Relaxed structures: Fm-3m LiI(100) on F-43m NbRuSb(110)

3 cells of LiI(100) on 2 of NbRuSb(110), with [011] along [1-10]; the film is strained by +3.0% and −2.9% in the plane and +0.1% along its normal. The learned potential PET-MAD placed the film on the substrate, for up to three pairs of terminations. DFT then relaxed up to 6 Å on each side of the interface, with the rest of the substrate held and the rest of the film rigid, and the same atoms of each slab alone.

The interface (21 I, 21 Li, 22 Nb, 22 Ru and 22 Sb atoms), relaxed in r2SCAN+rVV10:
108
Lattice="4.3486 0 0 0 12.2998 0 0 0 57.6" pbc="T T F"
Sb 4.347 3.187 7.219
Sb 4.347 9.337 7.219
Nb 0 0.055 7.507
Ru 2.178 1.536 7.529
Nb 0 6.205 7.507
Ru 2.178 7.686 7.529
Nb 2.175 3.064 9.475
Ru 0 4.665 9.534
Nb 2.175 9.214 9.475
Ru 0 10.815 9.534
Sb 2.175 6.14 9.6
Sb 2.175 12.29 9.6
Nb 0 0.014 11.737
Ru 2.173 1.543 11.737
Sb 0 3.084 11.693
Nb 0 6.164 11.737
Ru 2.173 7.693 11.737
Sb 0 9.234 11.693
Sb 2.174 0 13.884
Nb 2.174 3.075 13.884
Ru 0 4.612 13.884
Sb 2.174 6.15 13.884
Nb 2.174 9.225 13.884
Ru 0 10.762 13.884
Nb 0 0 16.058
Ru 2.174 1.538 16.058
Sb 0 3.075 16.058
Nb 0 6.15 16.058
Ru 2.174 7.687 16.058
Sb 0 9.225 16.058
Sb 2.174 0 18.233
Nb 2.174 3.075 18.233
Ru 0 4.612 18.233
Sb 2.174 6.15 18.233
Nb 2.174 9.225 18.233
Ru 0 10.762 18.233
Nb 0 0 20.407
Ru 2.174 1.538 20.407
Sb 0 3.075 20.407
Nb 0 6.15 20.407
Ru 2.174 7.687 20.407
Sb 0 9.225 20.407
Sb 2.174 0 22.581
Nb 2.174 3.075 22.581
Ru 0 4.612 22.581
Sb 2.174 6.15 22.581
Nb 2.174 9.225 22.581
Ru 0 10.762 22.581
Nb 0 0.01 24.735
Ru 2.174 1.541 24.747
Nb 0 6.144 24.745
Ru 2.175 7.678 24.737
Sb 0 3.087 24.784
Sb 0.001 9.223 24.754
Sb 2.175 6.109 26.871
Nb 2.178 9.197 26.937
Ru 0 10.785 26.923
Sb 2.173 12.265 26.867
Nb 2.174 3.027 27.014
Ru 0 4.636 26.982
Ru 2.182 7.674 28.935
Ru 2.172 1.466 28.973
Nb 0 6.176 29.029
Nb 4.344 12.26 29.029
Sb 4.345 3.171 29.247
Sb 0.01 9.313 29.177
Li 2.275 9.281 31.239
I 2.145 12.027 31.279
I 2.126 6.45 31.397
Li 4.334 1.669 31.69
Li 4.321 4.591 31.813
I 2.168 3.095 32.969
I 3.044 9.313 34.411
Li 2.167 7.054 35.549
I 0.005 0.985 35.648
I 0.004 5.314 35.617
Li 2.169 11.556 35.569
Li 2.134 3.144 35.661
Li 4.323 1.095 38.545
I 2.149 3.145 38.545
Li 4.323 5.195 38.545
I 2.149 7.245 38.545
Li 4.323 9.295 38.545
I 2.149 11.345 38.545
I 4.323 1.095 41.534
Li 2.149 3.145 41.534
I 4.323 5.195 41.534
Li 2.149 7.245 41.534
I 4.323 9.295 41.534
Li 2.149 11.345 41.534
Li 4.323 1.095 44.523
I 2.149 3.145 44.523
Li 4.323 5.195 44.523
I 2.149 7.245 44.523
Li 4.323 9.295 44.523
I 2.149 11.345 44.523
I 4.326 1.092 47.438
I 4.326 5.192 47.438
I 4.326 9.292 47.438
Li 2.163 3.151 47.57
Li 2.163 7.251 47.57
Li 2.163 11.351 47.57
Li 4.327 1.096 50.232
Li 4.327 5.196 50.232
Li 4.327 9.296 50.232
I 2.153 3.141 50.496
I 2.153 7.241 50.496
I 2.153 11.341 50.496

The strained slab of Fm-3m LiI(100) alone (21 I and 21 Li atoms), relaxed in r2SCAN+rVV10:
42
Lattice="4.3486 0 0 0 12.2998 0 0 0 32" pbc="T T F"
I 2.219 3.1 7.038
I 2.219 7.2 7.038
I 2.219 11.3 7.038
Li 0.043 1.052 7.302
Li 0.043 5.152 7.302
Li 0.043 9.252 7.302
Li 2.215 3.104 9.966
Li 2.215 7.204 9.966
Li 2.215 11.304 9.966
I 0.042 1.052 10.096
I 0.042 5.152 10.096
I 0.042 9.252 10.096
Li 0.041 1.054 13.01
I 2.215 3.104 13.01
Li 0.041 5.154 13.01
I 2.215 7.204 13.01
Li 0.041 9.254 13.01
I 2.215 11.304 13.01
I 0.041 1.054 15.999
Li 2.215 3.104 15.999
I 0.041 5.154 15.999
Li 2.215 7.204 15.999
I 0.041 9.254 15.999
Li 2.215 11.304 15.999
Li 0.041 1.054 18.989
I 2.215 3.104 18.989
Li 0.041 5.154 18.989
I 2.215 7.204 18.989
Li 0.041 9.254 18.989
I 2.215 11.304 18.989
I 0.044 1.052 21.903
I 0.044 5.151 21.903
I 0.044 9.251 21.903
Li 2.229 3.11 22.035
Li 2.229 7.21 22.035
Li 2.229 11.31 22.035
Li 0.044 1.055 24.698
Li 0.044 5.155 24.698
Li 0.044 9.255 24.698
I 2.219 3.1 24.962
I 2.219 7.2 24.962
I 2.219 11.3 24.962
